Relaxed structures: InAs0.1875P0.8125/In0.6875Al0.3125As on InP(001)

Each layer is strained to the substrate's lattice, and an alloy is one quasirandom cell.

A superlattice of the two layers (Al6As29In42P19), relaxed in r2SCAN:
96
Lattice="8.3226 0 0 0 8.3226 0 0 0 35.9515" pbc="T T T"
In 8.282 0.004 0.768
In 0.009 4.156 0.751
In 4.152 4.168 0.776
In 4.2 8.314 0.757
P 6.244 4.17 2.221
P 2.078 4.169 2.252
As 2.086 8.314 2.273
P 6.235 8.312 2.27
In 6.204 2.098 3.697
In 6.243 6.222 3.735
In 2.123 2.124 3.759
In 2.08 6.197 3.794
P 4.183 2.098 5.238
As 8.305 2.095 5.237
P 4.18 6.223 5.234
P 8.305 6.221 5.235
In 4.171 4.163 6.731
In 4.205 8.32 6.684
In 8.279 8.279 6.721
In 8.317 4.199 6.768
P 2.09 4.168 8.209
P 6.235 4.167 8.212
As 2.088 8.318 8.218
P 6.234 8.316 8.223
In 2.077 2.128 9.725
In 6.245 2.094 9.677
In 2.083 6.196 9.734
In 6.24 6.228 9.686
P 4.178 2.105 11.164
P 8.306 2.113 11.179
P 4.178 6.217 11.162
P 8.306 6.211 11.179
In 8.28 0.001 12.596
In 4.201 8.317 12.579
In 4.176 4.168 12.661
In 8.309 4.162 12.707
P 2.107 4.173 14.147
As 2.088 8.312 14.088
P 6.232 8.313 14.094
P 6.217 4.17 14.174
In 6.183 2.049 15.582
In 2.144 2.096 15.608
In 6.222 6.273 15.621
In 2.103 6.229 15.65
P 4.169 1.975 17.146
As 8.32 2.071 17.068
P 8.317 6.255 17.071
P 4.169 6.347 17.151
Al 4.159 0.001 18.503
In 4.17 4.159 18.502
In 8.317 4.202 18.548
In 0.008 8.285 18.599
As 6.109 0.007 20.002
As 2.218 8.319 20.021
As 2.096 4.166 20.069
As 6.229 4.155 20.073
In 2.123 2.077 21.617
In 6.2 2.07 21.619
In 2.139 6.247 21.622
In 6.191 6.253 21.583
As -0.001 2.072 23.134
As 8.306 6.254 23.09
As 4.188 6.141 23.237
As 4.162 2.183 23.259
Al 4.181 4.177 24.695
In 8.295 4.183 24.683
In 4.184 8.311 24.684
In 8.293 8.305 24.68
As 2.185 4.264 26.121
As 6.128 4.161 26.216
As 2.077 8.223 26.191
As 6.239 0.003 26.288
In 2.117 2.092 27.595
Al 6.204 2.088 27.6
Al 2.115 6.236 27.59
Al 6.207 6.237 27.595
As 0.001 6.218 28.872
As 8.221 2.104 28.967
As 4.16 6.336 29.001
As 4.263 1.987 29.097
In 4.173 4.186 30.519
In 8.307 4.187 30.512
Al 4.18 8.3 30.51
In 8.302 8.298 30.471
As 2.169 8.32 31.928
As 6.15 8.297 31.975
As 2.075 4.16 32.055
As 6.245 4.178 32.079
In 2.096 2.043 33.573
In 6.226 2.055 33.571
In 2.09 6.276 33.569
In 6.234 6.262 33.61
As 8.32 2.063 35.127
As 0.009 6.258 35.145
As 4.163 2.08 35.16
As 4.152 6.239 35.155
